Relaxed point defects in ZrHfO4 (P21)

Each is one defect in a periodic cell, named by the atoms that it adds and removes. Nearby atoms may have rearranged, and its site needn't be the most stable one. Unless it was free, the lattice is the bulk crystal's, which may come from another functional.

One Hf vacancy (Hf11O48Zr12, charge -3, atomic moments summing to 0.9 μB), loosely relaxed in r2SCAN:
71
Lattice="6.0009 -5.2043 -5.2423 6.0009 5.2043 -5.2423 3.3989 0 10.4789" pbc="T T T"
Hf 10.161 -0.219 -7.661
O 8.584 -1.313 -6.72
O 9.068 1.334 -6.507
O 10.876 -0.813 -5.755
Zr 12.617 0.247 -5.496
Zr 7.507 0.197 -5.417
Zr 9.649 2.781 -5.031
Zr 9.714 -2.323 -4.916
O 6.225 -3.499 -4.751
O 6.222 1.701 -4.747
O 7.949 -1.395 -4.182
O 8.531 1.359 -3.953
O 8.112 3.97 -4.039
O 10.447 -1.844 -3.113
O 5.264 -1.736 -3.101
O 5.347 3.49 -3.122
Hf 7.075 2.327 -2.858
Hf 7.079 -2.731 -2.834
Hf 4.109 -0.214 -2.37
O 11.335 0.804 -2.156
O 5.815 0.86 -2.181
O 5.864 -4.294 -2.149
O 7.676 3.914 -1.474
O 2.51 -1.366 -1.439
O 12.823 -1.383 -1.434
O 7.461 -1.48 -1.288
O 8.236 -3.882 -1.244
O 2.996 1.352 -1.2
O 8.042 1.472 -1.176
O 4.79 -0.795 -0.473
O 9.943 -0.786 -0.252
Zr 6.659 0.211 -0.288
Zr 11.629 0.133 -0.177
Zr 1.45 0.237 -0.211
Zr 8.813 -2.339 0.168
Zr 8.79 2.812 0.19
O 5.456 -3.401 0.475
O 5.446 1.726 0.467
O 10.583 1.81 0.459
O 12.398 -1.304 1.221
O 7.245 3.95 1.192
O 7.265 -1.222 1.257
O 7.757 -3.938 1.396
O 2.587 1.244 1.434
O 12.844 1.228 1.414
O 7.767 1.257 1.445
O 9.561 3.466 2.149
O 4.419 -1.784 2.174
O 9.536 -1.779 2.22
Hf 6.213 -2.719 2.324
Hf 11.281 -2.814 2.423
Hf 6.103 2.378 2.366
Hf 11.286 2.377 2.386
Hf 3.238 -0.212 2.82
Hf 8.362 4.967 2.824
Hf 8.398 -0.204 2.855
O 5 0.806 3.086
O 10.122 0.865 3.089
O 6.797 -1.354 3.82
O 7.301 -3.882 3.986
O 7.292 1.305 4.045
O 9.106 4.349 4.722
O 3.96 -0.825 4.752
O 9.08 -0.827 4.76
Zr 5.709 0.221 5.033
Zr 7.945 -2.381 5.464
Zr 7.956 2.801 5.453
O 4.584 1.784 5.723
O 6.356 -1.269 6.458
O 6.847 1.244 6.698
O 4.092 0.851 8.319

One Zr vacancy (Hf12O48Zr11, charge -3, atomic moments summing to 0.8 μB), loosely relaxed in r2SCAN:
71
Lattice="6.0009 -5.2043 -5.2423 6.0009 5.2043 -5.2423 3.3989 0 10.4789" pbc="T T T"
Hf 10.107 -0.278 -7.592
O 8.419 -1.373 -6.683
O 9.002 1.334 -6.458
O 10.705 -0.812 -5.801
Zr 7.46 0.217 -5.463
Zr 9.73 -2.354 -5.058
O 6.293 1.748 -4.757
O 6.278 -3.476 -4.71
O 8.085 3.924 -4.059
O 8.11 -1.278 -4.017
O 8.598 1.234 -3.796
O 5.31 -1.746 -3.078
O 10.422 -1.748 -3.093
O 5.287 3.428 -3.093
Hf 7.121 -2.793 -2.842
Hf 7.052 2.381 -2.833
O 5.854 -4.372 -2.444
Hf 4.138 -0.22 -2.414
Hf 9.257 -0.233 -2.376
O 5.852 0.866 -2.16
O 10.953 0.857 -2.127
O 2.557 -1.331 -1.474
O 7.79 3.741 -1.507
O 8.263 -3.779 -1.373
O 12.77 -1.356 -1.376
O 7.627 -1.325 -1.432
O 3.055 1.35 -1.245
O 8.163 1.286 -1.191
O 9.943 -0.883 -0.495
O 4.809 -0.766 -0.49
Zr 1.494 0.191 -0.235
Zr 6.602 0.216 -0.206
Zr 11.669 0.208 -0.184
Zr 8.717 -2.509 0.2
Zr 3.766 -2.415 0.231
Zr 8.737 2.901 0.22
O 5.456 -3.316 0.468
O 5.475 1.81 0.465
O 10.517 1.759 0.511
O 7.236 -1.262 1.201
O 12.373 -1.277 1.235
O 2.611 1.236 1.361
O 7.734 1.22 1.441
O 7.315 3.842 1.37
O 12.831 1.253 1.458
O 7.857 -3.842 1.587
O 9.595 -1.689 2.116
O 9.652 3.567 2.123
O 4.42 -1.719 2.16
Hf 6.13 -2.878 2.31
Hf 11.258 -2.834 2.387
Hf 6.178 2.417 2.395
Hf 11.269 2.388 2.394
Hf 8.377 -0.252 2.819
Hf 8.338 4.991 2.821
Hf 3.19 -0.218 2.861
O 5.003 0.842 3.073
O 10.073 0.899 3.114
O 6.831 -1.38 3.783
O 7.315 1.34 4.024
O 7.257 -3.917 4.095
O 9.116 4.345 4.741
O 9.103 -0.861 4.752
O 3.982 -0.818 4.75
Zr 5.718 0.213 4.981
Zr 7.922 -2.41 5.455
Zr 7.946 2.818 5.462
O 4.557 1.749 5.724
O 6.394 -1.276 6.42
O 6.857 1.24 6.658
O 4.098 0.895 8.378

One interstitial Hf atom (Hf13O48Zr12, charge +4), loosely relaxed in r2SCAN:
73
Lattice="6.0009 -5.2043 -5.2423 6.0009 5.2043 -5.2423 3.3989 0 10.4789" pbc="T T T"
Hf 10.23 -0.25 -7.739
O 8.633 -1.349 -6.779
O 9.166 1.412 -6.569
Zr 7.737 0.232 -5.879
O 10.836 -0.844 -5.76
Zr 12.595 0.199 -5.399
Zr 9.747 -2.41 -5.028
O 6.238 -3.498 -4.65
O 6.284 1.556 -4.647
O 8.045 -1.322 -4.183
O 8.129 3.897 -3.987
O 8.481 1.128 -3.788
Hf 6.421 -0.228 -3.585
O 5.24 -1.694 -3.059
O 10.415 -1.742 -3.122
O 5.375 3.46 -3.137
Hf 7.105 -2.999 -2.787
Hf 7.119 2.556 -2.783
Hf 9.369 -0.208 -2.381
Hf 3.815 -0.212 -2.238
O 5.884 -4.369 -2.108
O 5.733 0.911 -2.116
O 10.997 0.878 -2.112
O 7.496 -1.161 -1.748
O 2.429 -1.382 -1.367
O 12.794 -1.377 -1.433
O 7.718 3.938 -1.395
O 8.18 -3.797 -1.166
O 2.965 1.329 -1.156
O 8.104 1.384 -1.206
O 9.893 -0.852 -0.492
O 4.8 -0.834 -0.486
Zr 1.369 0.189 -0.159
Zr 6.605 0.218 -0.173
Zr 11.734 0.169 -0.2
Zr 8.828 2.82 0.223
Zr 3.737 -2.369 0.262
Zr 8.868 -2.435 0.304
O 5.416 -3.477 0.544
O 5.435 1.73 0.514
O 10.567 1.738 0.476
O 7.262 -1.289 1.184
O 12.415 -1.325 1.184
O 7.233 3.911 1.226
O 12.882 1.219 1.388
O 7.74 -3.968 1.464
O 2.605 1.213 1.471
O 7.729 1.228 1.458
O 9.572 3.475 2.125
O 4.464 -1.732 2.158
O 9.575 -1.729 2.228
Hf 11.285 2.424 2.306
Hf 6.186 -2.838 2.421
Hf 11.27 -2.849 2.41
Hf 6.175 2.383 2.419
Hf 8.343 -0.21 2.838
Hf 8.379 4.952 2.846
Hf 3.337 -0.214 2.877
O 10.104 0.886 3.047
O 4.998 0.895 3.146
O 6.871 -1.365 3.82
O 7.298 -3.908 4.029
O 7.332 1.298 4.041
O 4.014 -0.851 4.757
O 9.091 4.293 4.754
O 9.168 -0.808 4.934
Zr 5.742 0.196 5.042
Zr 7.904 -2.472 5.43
Zr 7.951 2.758 5.45
O 4.576 1.738 5.792
O 6.359 -1.302 6.486
O 6.863 1.195 6.717
O 4.096 0.851 8.389

One interstitial Hf atom (Hf13O48Zr12, charge +3, atomic moments summing to 0.9 μB), loosely relaxed in r2SCAN:
73
Lattice="6.0009 -5.2043 -5.2423 6.0009 5.2043 -5.2423 3.3989 0 10.4789" pbc="T T T"
Hf 10.196 -0.228 -7.715
O 8.659 -1.393 -6.769
O 9.187 1.428 -6.565
Zr 7.708 0.204 -5.837
O 10.848 -0.848 -5.745
Zr 12.592 0.201 -5.406
Zr 9.737 -2.414 -5.029
O 6.247 -3.495 -4.664
O 6.268 1.633 -4.657
O 8.075 -1.377 -4.139
O 8.123 3.888 -3.99
O 8.47 1.118 -3.78
Hf 6.457 -0.195 -3.627
O 5.255 -1.7 -3.079
O 10.432 -1.745 -3.115
O 5.362 3.501 -3.131
Hf 7.098 -2.979 -2.793
Hf 7.083 2.548 -2.781
Hf 9.357 -0.224 -2.383
Hf 3.851 -0.227 -2.246
O 5.882 -4.366 -2.109
O 5.734 0.942 -2.112
O 10.992 0.872 -2.119
O 7.504 -1.17 -1.712
O 2.432 -1.374 -1.374
O 12.793 -1.371 -1.435
O 7.716 3.934 -1.397
O 8.181 -3.798 -1.172
O 2.974 1.303 -1.155
O 8.113 1.384 -1.2
O 4.802 -0.852 -0.485
O 9.898 -0.847 -0.487
Zr 1.378 0.184 -0.161
Zr 6.603 0.215 -0.182
Zr 11.733 0.176 -0.205
Zr 8.828 2.818 0.225
Zr 3.714 -2.394 0.252
Zr 8.863 -2.431 0.297
O 5.416 -3.477 0.546
O 5.434 1.722 0.521
O 10.577 1.755 0.463
O 7.26 -1.289 1.187
O 12.396 -1.313 1.187
O 7.236 3.912 1.225
O 12.88 1.223 1.381
O 7.74 -3.968 1.46
O 2.602 1.195 1.472
O 7.732 1.226 1.455
O 9.572 3.473 2.129
O 4.457 -1.74 2.163
O 9.57 -1.744 2.224
Hf 11.286 2.406 2.324
Hf 11.278 -2.852 2.414
Hf 6.182 -2.836 2.418
Hf 6.178 2.378 2.42
Hf 8.362 -0.207 2.844
Hf 8.38 4.955 2.845
Hf 3.331 -0.223 2.873
O 10.104 0.881 3.01
O 4.998 0.886 3.143
O 6.858 -1.362 3.822
O 7.296 -3.899 4.026
O 7.328 1.304 4.042
O 4.008 -0.843 4.763
O 9.083 4.311 4.751
O 9.153 -0.806 4.906
Zr 5.744 0.197 5.043
Zr 7.911 -2.459 5.436
Zr 7.948 2.773 5.459
O 4.579 1.744 5.783
O 6.36 -1.301 6.488
O 6.867 1.197 6.719
O 4.097 0.85 8.382

One interstitial Zr atom (Hf12O48Zr13, charge +4), loosely relaxed in r2SCAN:
73
Lattice="6.0009 -5.2043 -5.2423 6.0009 5.2043 -5.2423 3.3989 0 10.4789" pbc="T T T"
Hf 10.231 -0.251 -7.742
O 8.632 -1.35 -6.777
O 9.171 1.41 -6.574
Zr 7.746 0.234 -5.875
O 10.834 -0.843 -5.759
Zr 12.595 0.197 -5.398
Zr 9.752 -2.413 -5.025
O 6.241 -3.487 -4.65
O 6.289 1.578 -4.662
O 8.061 -1.316 -4.171
O 8.129 3.906 -3.984
O 8.498 1.145 -3.799
Zr 6.403 -0.217 -3.592
O 10.419 -1.742 -3.12
O 5.375 3.458 -3.137
O 5.229 -1.706 -3.047
Hf 7.107 -3 -2.781
Hf 7.123 2.56 -2.787
Hf 9.366 -0.208 -2.385
Hf 3.803 -0.214 -2.228
O 5.889 -4.376 -2.112
O 5.722 0.922 -2.102
O 10.997 0.875 -2.116
O 7.506 -1.181 -1.721
O 2.422 -1.386 -1.361
O 12.794 -1.376 -1.434
O 7.718 3.934 -1.394
O 8.183 -3.806 -1.166
O 2.961 1.33 -1.154
O 8.103 1.379 -1.212
O 9.897 -0.852 -0.495
O 4.796 -0.831 -0.482
Zr 1.365 0.194 -0.155
Zr 6.606 0.214 -0.17
Zr 11.732 0.167 -0.204
Zr 8.828 2.817 0.223
Zr 3.735 -2.372 0.266
Zr 8.865 -2.431 0.297
O 5.42 -3.473 0.539
O 5.438 1.729 0.518
O 10.566 1.737 0.475
O 7.261 -1.29 1.189
O 12.413 -1.325 1.185
O 7.233 3.91 1.225
O 12.88 1.216 1.385
O 7.74 -3.968 1.462
O 2.606 1.218 1.473
O 7.733 1.227 1.456
O 9.571 3.471 2.125
O 4.462 -1.734 2.16
O 9.576 -1.729 2.22
Hf 11.283 2.421 2.305
Hf 6.185 -2.839 2.419
Hf 11.268 -2.848 2.406
Hf 6.178 2.382 2.42
Hf 8.344 -0.213 2.839
Hf 8.38 4.953 2.843
Hf 3.338 -0.212 2.878
O 5 0.892 3.145
O 10.108 0.883 3.05
O 6.866 -1.367 3.821
O 7.297 -3.907 4.026
O 7.332 1.298 4.041
O 4.014 -0.852 4.758
O 9.086 4.303 4.756
O 9.163 -0.814 4.914
Zr 5.741 0.196 5.042
Zr 7.899 -2.477 5.429
Zr 7.946 2.763 5.446
O 4.577 1.74 5.788
O 6.356 -1.303 6.487
O 6.869 1.192 6.717
O 4.097 0.85 8.386

One interstitial Zr atom (Hf12O48Zr13, charge +3, atomic moments summing to 0.9 μB), loosely relaxed in r2SCAN:
73
Lattice="6.0009 -5.2043 -5.2423 6.0009 5.2043 -5.2423 3.3989 0 10.4789" pbc="T T T"
Hf 10.196 -0.231 -7.714
O 8.647 -1.382 -6.763
O 9.173 1.416 -6.56
Zr 7.698 0.206 -5.813
O 10.845 -0.85 -5.748
Zr 12.592 0.198 -5.405
Zr 9.743 -2.416 -5.025
O 6.249 -3.487 -4.667
O 6.281 1.659 -4.679
O 8.095 -1.373 -4.128
O 8.126 3.9 -3.989
O 8.49 1.137 -3.791
Zr 6.444 -0.186 -3.635
O 5.235 -1.724 -3.068
O 10.439 -1.744 -3.112
O 5.361 3.501 -3.136
Hf 7.096 -2.982 -2.792
Hf 7.086 2.552 -2.787
Hf 9.355 -0.224 -2.389
Hf 3.843 -0.228 -2.236
O 5.884 -4.373 -2.112
O 10.992 0.87 -2.123
O 5.724 0.967 -2.093
O 7.509 -1.187 -1.691
O 2.429 -1.378 -1.368
O 12.794 -1.37 -1.433
O 7.716 3.928 -1.395
O 8.181 -3.809 -1.172
O 2.97 1.308 -1.154
O 8.117 1.377 -1.208
O 4.803 -0.848 -0.484
O 9.902 -0.849 -0.491
Zr 1.376 0.189 -0.16
Zr 6.604 0.217 -0.179
Zr 11.731 0.176 -0.206
Zr 8.829 2.816 0.225
Zr 3.716 -2.395 0.256
Zr 8.859 -2.427 0.288
O 5.42 -3.473 0.539
O 5.436 1.721 0.53
O 10.576 1.752 0.465
O 7.26 -1.288 1.192
O 12.396 -1.314 1.189
O 7.237 3.911 1.225
O 12.878 1.219 1.383
O 7.741 -3.967 1.457
O 2.604 1.198 1.472
O 7.736 1.226 1.453
O 9.572 3.469 2.131
O 4.457 -1.74 2.163
O 9.571 -1.744 2.215
Hf 11.286 2.403 2.326
Hf 6.182 -2.838 2.416
Hf 11.276 -2.849 2.412
Hf 6.182 2.377 2.422
Hf 8.362 -0.211 2.843
Hf 8.382 4.956 2.841
Hf 3.331 -0.221 2.874
O 10.112 0.872 3.019
O 4.999 0.885 3.142
O 6.853 -1.364 3.821
O 7.294 -3.901 4.023
O 7.33 1.304 4.041
O 4.008 -0.845 4.764
O 9.08 4.321 4.751
O 9.15 -0.819 4.88
Zr 5.744 0.197 5.042
Zr 7.906 -2.465 5.435
Zr 7.946 2.779 5.453
O 4.58 1.745 5.781
O 6.356 -1.302 6.488
O 6.876 1.194 6.719
O 4.099 0.849 8.377

O in place of one Hf atom (Hf11O49Zr12, charge -2), loosely relaxed in r2SCAN:
72
Lattice="6.0009 -5.2043 -5.2423 6.0009 5.2043 -5.2423 3.3989 0 10.4789" pbc="T T T"
Hf 10.16 -0.2 -7.647
O 8.583 -1.324 -6.717
O 9.059 1.332 -6.486
O 10.875 -0.84 -5.748
Zr 12.613 0.249 -5.483
Zr 7.494 0.216 -5.406
Zr 9.651 -2.35 -5.035
Zr 9.646 2.787 -5.007
O 6.233 -3.49 -4.724
O 6.19 1.681 -4.709
O 8.012 -1.382 -4.171
O 8.116 4.004 -4.016
O 8.483 1.41 -3.947
O 5.275 -1.712 -3.096
O 10.502 -1.648 -3.054
O 5.34 3.511 -3.115
O 10.19 -0.194 -2.974
Hf 7.072 -2.716 -2.816
Hf 7.054 2.349 -2.822
Hf 4.102 -0.226 -2.367
O 11.261 0.515 -2.322
O 5.857 -4.28 -2.126
O 5.774 0.901 -2.119
O 7.685 3.938 -1.462
O 2.502 -1.366 -1.432
O 12.84 -1.404 -1.417
O 7.44 -1.45 -1.268
O 8.226 -3.864 -1.237
O 2.983 1.361 -1.196
O 8 1.487 -1.136
O 4.764 -0.775 -0.447
O 9.974 -0.825 -0.282
Zr 6.613 0.216 -0.258
Zr 11.658 0.128 -0.181
Zr 1.435 0.237 -0.188
Zr 8.803 -2.326 0.178
Zr 8.808 2.83 0.185
O 10.587 1.799 0.435
O 5.447 -3.404 0.494
O 5.385 1.765 0.582
O 12.384 -1.285 1.224
O 7.243 3.935 1.208
O 7.224 -1.26 1.297
O 7.755 -3.949 1.411
O 12.849 1.239 1.43
O 2.614 1.293 1.446
O 7.754 1.245 1.47
O 4.414 -1.804 2.223
O 9.534 -1.772 2.211
O 9.555 3.472 2.151
Hf 6.198 -2.776 2.358
Hf 11.266 -2.819 2.409
Hf 6.238 2.341 2.407
Hf 11.279 2.38 2.392
Hf 3.246 -0.19 2.829
Hf 8.362 4.984 2.839
Hf 8.4 -0.234 2.88
O 4.98 0.9 3.109
O 10.114 0.872 3.104
O 6.793 -1.347 3.831
O 7.217 -3.863 3.993
O 7.302 1.306 4.048
O 9.099 4.36 4.741
O 9.095 -0.85 4.763
O 3.967 -0.81 4.752
Zr 5.709 0.226 5.045
Zr 7.927 -2.393 5.465
Zr 7.958 2.806 5.482
O 4.568 1.769 5.746
O 6.353 -1.272 6.465
O 6.839 1.244 6.706
O 4.081 0.865 8.344

O in place of one Hf atom (Hf11O49Zr12, charge -4), loosely relaxed in r2SCAN:
72
Lattice="6.0009 -5.2043 -5.2423 6.0009 5.2043 -5.2423 3.3989 0 10.4789" pbc="T T T"
Hf 10.157 -0.187 -7.669
O 8.62 -1.293 -6.721
O 9.067 1.344 -6.507
O 10.886 -0.808 -5.739
Zr 12.619 0.258 -5.479
Zr 7.451 0.223 -5.442
Zr 9.691 -2.266 -4.898
O 6.194 -3.567 -4.695
O 6.184 1.7 -4.711
O 7.644 -1.462 -4.376
O 8.491 1.378 -3.967
O 8.109 3.99 -4.028
O 5.239 -1.741 -3.067
O 9.376 -1.352 -3.124
O 5.357 3.522 -3.113
O 10.786 -1.617 -2.954
Hf 7.084 -2.701 -2.829
Hf 7.069 2.338 -2.842
Hf 4.104 -0.216 -2.368
O 5.797 0.88 -2.154
O 5.875 -4.276 -2.126
O 11.088 0.963 -2.083
O 7.696 3.934 -1.477
O 2.517 -1.359 -1.43
O 12.895 -1.355 -1.438
O 8.244 -3.865 -1.223
O 7.377 -1.479 -1.236
O 3.004 1.399 -1.185
O 8.004 1.483 -1.149
O 4.762 -0.765 -0.46
O 9.962 -0.857 -0.254
Zr 6.626 0.213 -0.256
Zr 11.596 0.214 -0.334
Zr 1.472 0.26 -0.196
Zr 3.657 -2.415 0.235
Zr 8.79 -2.329 0.202
Zr 8.814 2.827 0.177
O 5.451 -3.405 0.485
O 5.419 1.744 0.544
O 10.56 1.802 0.503
O 12.403 -1.283 1.208
O 7.293 3.94 1.184
O 7.263 -1.22 1.285
O 7.737 -3.953 1.421
O 12.832 1.243 1.412
O 2.614 1.274 1.439
O 7.794 1.247 1.45
O 4.432 -1.708 2.142
O 9.581 3.484 2.146
O 9.551 -1.782 2.248
Hf 6.157 -2.83 2.419
Hf 11.316 -2.791 2.416
Hf 6.266 2.323 2.398
Hf 11.289 2.375 2.396
Hf 3.254 -0.194 2.816
Hf 8.408 5.005 2.846
Hf 8.381 -0.248 2.859
O 4.995 0.889 3.109
O 10.097 0.874 3.1
O 6.752 -1.353 3.827
O 7.438 -3.851 4.018
O 7.298 1.329 4.043
O 3.981 -0.822 4.737
O 9.17 4.326 4.721
O 8.993 -0.791 4.753
Zr 5.719 0.23 5.046
Zr 7.941 -2.406 5.467
Zr 7.958 2.854 5.471
O 4.566 1.753 5.762
O 6.343 -1.265 6.466
O 6.858 1.25 6.696
O 4.142 0.863 8.333

O in place of one Hf atom (Hf11O49Zr12, charge -1, atomic moments summing to 0.9 μB), loosely relaxed in r2SCAN:
72
Lattice="6.0009 -5.2043 -5.2423 6.0009 5.2043 -5.2423 3.3989 0 10.4789" pbc="T T T"
Hf 10.164 -0.198 -7.631
O 8.58 -1.337 -6.724
O 9.061 1.339 -6.483
O 10.845 -0.824 -5.701
Zr 12.614 0.248 -5.486
Zr 7.508 0.216 -5.405
Zr 9.611 -2.398 -5.092
O 6.223 -3.497 -4.723
O 6.205 1.681 -4.705
O 8.043 -1.383 -4.167
O 8.12 4.003 -4.014
O 8.506 1.401 -3.937
O 5.28 -1.71 -3.104
O 5.342 3.513 -3.104
O 10.435 -1.577 -2.989
O 10.144 -0.25 -2.932
Hf 7.068 -2.717 -2.82
Hf 7.068 2.355 -2.825
Hf 4.105 -0.233 -2.371
O 11.144 0.468 -2.349
O 5.859 -4.282 -2.114
O 5.772 0.915 -2.106
O 7.694 3.944 -1.457
O 2.503 -1.362 -1.434
O 12.824 -1.409 -1.413
O 7.46 -1.428 -1.284
O 8.225 -3.856 -1.243
O 2.971 1.348 -1.21
O 8.024 1.481 -1.151
O 4.769 -0.762 -0.444
O 10 -0.85 -0.325
Zr 6.611 0.222 -0.276
Zr 1.421 0.222 -0.185
Zr 11.685 0.113 -0.141
Zr 3.646 -2.411 0.232
Zr 8.808 -2.331 0.167
Zr 8.822 2.839 0.175
O 10.585 1.784 0.422
O 5.436 -3.41 0.508
O 5.383 1.822 0.615
O 12.389 -1.286 1.234
O 7.224 3.93 1.22
O 7.23 -1.254 1.288
O 7.741 -3.953 1.41
O 12.853 1.234 1.434
O 2.616 1.297 1.434
O 7.77 1.238 1.461
O 9.55 3.467 2.145
O 4.421 -1.796 2.232
O 9.541 -1.77 2.19
Hf 6.221 -2.717 2.333
Hf 11.256 -2.833 2.398
Hf 6.314 2.308 2.419
Hf 11.284 2.385 2.39
Hf 3.252 -0.177 2.828
Hf 8.361 4.982 2.835
Hf 8.434 -0.241 2.888
O 10.129 0.871 3.103
O 4.974 0.956 3.121
O 6.809 -1.332 3.824
O 7.14 -3.87 3.965
O 7.329 1.302 4.041
O 3.978 -0.803 4.747
O 9.084 4.365 4.742
O 9.113 -0.865 4.763
Zr 5.717 0.23 5.046
Zr 7.923 -2.398 5.46
Zr 7.967 2.801 5.496
O 4.565 1.759 5.75
O 6.355 -1.277 6.457
O 6.844 1.24 6.7
O 4.062 0.868 8.353

O in place of one Hf atom (Hf11O49Zr12, charge -3, atomic moments summing to 0.9 μB), loosely relaxed in r2SCAN:
72
Lattice="6.0009 -5.2043 -5.2423 6.0009 5.2043 -5.2423 3.3989 0 10.4789" pbc="T T T"
Hf 10.154 -0.211 -7.634
O 8.577 -1.316 -6.705
O 9.071 1.333 -6.495
O 10.877 -0.822 -5.735
Zr 12.618 0.252 -5.481
Zr 7.489 0.2 -5.414
Zr 9.714 -2.345 -4.913
O 6.236 -3.492 -4.737
O 6.17 1.692 -4.737
O 7.964 -1.38 -4.167
O 8.444 1.423 -3.988
O 8.114 3.984 -4.022
O 10.404 -1.985 -3.05
O 5.267 -1.738 -3.085
O 5.327 3.498 -3.111
O 10.085 0.224 -2.891
Hf 7.086 -2.726 -2.82
Hf 7.039 2.346 -2.839
Hf 4.11 -0.221 -2.362
O 11.205 0.729 -2.242
O 5.806 0.859 -2.167
O 5.864 -4.294 -2.134
O 7.67 3.923 -1.459
O 2.507 -1.368 -1.43
O 12.801 -1.367 -1.429
O 7.463 -1.475 -1.274
O 8.241 -3.882 -1.236
O 2.994 1.355 -1.185
O 8.02 1.486 -1.164
O 4.78 -0.785 -0.454
Zr 6.655 0.205 -0.278
O 9.968 -0.787 -0.228
Zr 11.664 0.147 -0.173
Zr 1.451 0.234 -0.195
Zr 3.663 -2.421 0.23
Zr 8.829 -2.331 0.169
Zr 8.786 2.813 0.2
O 10.592 1.819 0.448
O 5.481 -3.379 0.48
O 5.463 1.736 0.468
O 12.382 -1.285 1.233
O 7.234 3.944 1.212
O 7.252 -1.247 1.281
O 7.768 -3.946 1.416
O 2.582 1.241 1.441
O 7.776 1.239 1.448
O 12.848 1.231 1.427
O 4.412 -1.825 2.21
O 9.53 -1.786 2.233
O 9.553 3.464 2.166
Hf 11.28 -2.815 2.432
Hf 6.233 -2.744 2.363
Hf 6.123 2.35 2.381
Hf 11.283 2.383 2.393
Hf 3.244 -0.218 2.83
Hf 8.358 4.977 2.843
Hf 8.397 -0.211 2.865
O 5.027 0.755 3.081
O 10.123 0.864 3.092
O 6.805 -1.347 3.833
O 7.269 -3.855 4.001
O 7.287 1.317 4.047
O 9.092 4.36 4.742
O 3.951 -0.819 4.773
O 9.08 -0.831 4.767
Zr 5.706 0.212 5.04
Zr 7.943 -2.393 5.469
Zr 7.938 2.806 5.464
O 4.589 1.783 5.729
O 6.355 -1.273 6.466
O 6.84 1.242 6.712
O 4.095 0.851 8.333

O in place of one Zr atom (Hf12O49Zr11, charge -2), loosely relaxed in r2SCAN:
72
Lattice="6.0009 -5.2043 -5.2423 6.0009 5.2043 -5.2423 3.3989 0 10.4789" pbc="T T T"
Hf 10.182 -0.133 -7.681
O 8.629 -1.357 -6.645
O 8.991 1.384 -6.483
O 10.586 -0.489 -5.569
Zr 7.475 0.21 -5.464
Zr 9.657 -2.432 -4.986
O 11.672 0.192 -4.916
O 6.343 -3.392 -4.82
O 11.364 1.645 -4.785
O 6.306 1.763 -4.757
O 8.082 3.938 -4.076
O 8.097 -1.274 -4.011
O 8.588 1.247 -3.803
O 10.424 -1.766 -3.1
O 5.307 -1.724 -3.125
O 5.283 3.447 -3.039
Hf 7.037 -2.882 -2.816
Hf 7.024 2.362 -2.816
O 5.815 -4.319 -2.353
Hf 9.227 -0.257 -2.384
Hf 4.13 -0.235 -2.429
O 5.834 0.85 -2.147
O 10.932 0.866 -2.132
O 2.536 -1.325 -1.466
O 7.829 3.711 -1.526
O 8.364 -3.797 -1.382
O 7.608 -1.365 -1.425
O 12.771 -1.358 -1.395
O 8.148 1.249 -1.195
O 3.046 1.331 -1.243
O 4.829 -0.871 -0.517
O 9.937 -0.904 -0.511
Zr 1.441 0.229 -0.267
Zr 6.595 0.177 -0.21
Zr 11.659 0.189 -0.21
Zr 8.739 -2.529 0.183
Zr 3.604 -2.357 0.205
Zr 8.758 2.865 0.198
O 5.459 1.833 0.423
O 10.511 1.734 0.504
O 7.216 -1.326 1.193
O 12.382 -1.263 1.218
O 2.62 1.237 1.344
O 7.718 1.177 1.421
O 12.837 1.261 1.416
O 7.346 3.789 1.359
O 7.805 -3.861 1.571
O 4.476 -1.745 2.045
O 9.623 -1.696 2.124
O 9.665 3.564 2.102
Hf 6.185 -2.876 2.411
Hf 11.302 -2.818 2.388
Hf 6.19 2.404 2.386
Hf 11.265 2.394 2.367
Hf 8.403 -0.252 2.804
Hf 8.344 4.975 2.797
Hf 3.227 -0.23 2.863
O 5.038 0.809 3.045
O 10.098 0.882 3.094
O 6.849 -1.388 3.78
O 7.33 1.342 4.02
O 7.246 -3.906 4.07
O 4.033 -0.872 4.706
O 9.12 -0.833 4.73
O 9.091 4.363 4.734
Zr 5.733 0.216 4.983
Zr 7.966 -2.4 5.446
Zr 7.947 2.816 5.464
O 4.582 1.739 5.732
O 6.394 -1.268 6.416
O 6.878 1.25 6.66
O 4.106 0.887 8.325
